Relaxed crystal structures

Y5CuTe4 (I4/m), relaxed in r2SCAN+rVV10:
{"group": "I4/m", "cell": {"a": 9.595, "c": 6.088}, "sites": [["Y", "2a", 0, 0, 0], ["Y", "8h", 0.2302, 0.4049, 0], ["Cu", "2b", 0, 0, 0.5], ["Te", "8h", 0.0887, 0.6925, 0]]}

Y5AgTe4 (I4/m), relaxed in r2SCAN+rVV10:
{"group": "I4/m", "cell": {"a": 9.639, "c": 6.136}, "sites": [["Y", "2a", 0, 0, 0], ["Y", "8h", 0.2166, 0.4014, 0], ["Ag", "2b", 0, 0, 0.5], ["Te", "8h", 0.0923, 0.6945, 0]]}

Hg3TeS2 (Cc), relaxed in r2SCAN+rVV10:
{"group": "Cc", "cell": {"a": 7.459, "b": 12.968, "c": 7.46, "beta": 109.43}, "sites": [["Hg", "4a", 0, 0.0798, 0], ["Hg", "4a", 0.0254, 0.2373, 0.5075], ["Hg", "4a", 0.0299, 0.3971, 0.0336], ["Te", "4a", 0.3967, 0.0842, 0.1377], ["S", "4a", 0.3907, 0.2595, 0.6401], ["S", "4a", 0.392, 0.4174, 0.1359]]}

Hg3TeS2 (Imm2), relaxed in r2SCAN+rVV10:
{"group": "Imm2", "cell": {"a": 4.316, "b": 12.975, "c": 6.084}, "sites": [["Te", "2a", 0, 0, 0], ["S", "4d", 0, 0.33, 0.9958], ["Hg", "2b", 0, 0.5, 0.2073], ["Hg", "4d", 0, 0.1777, 0.2638]]}
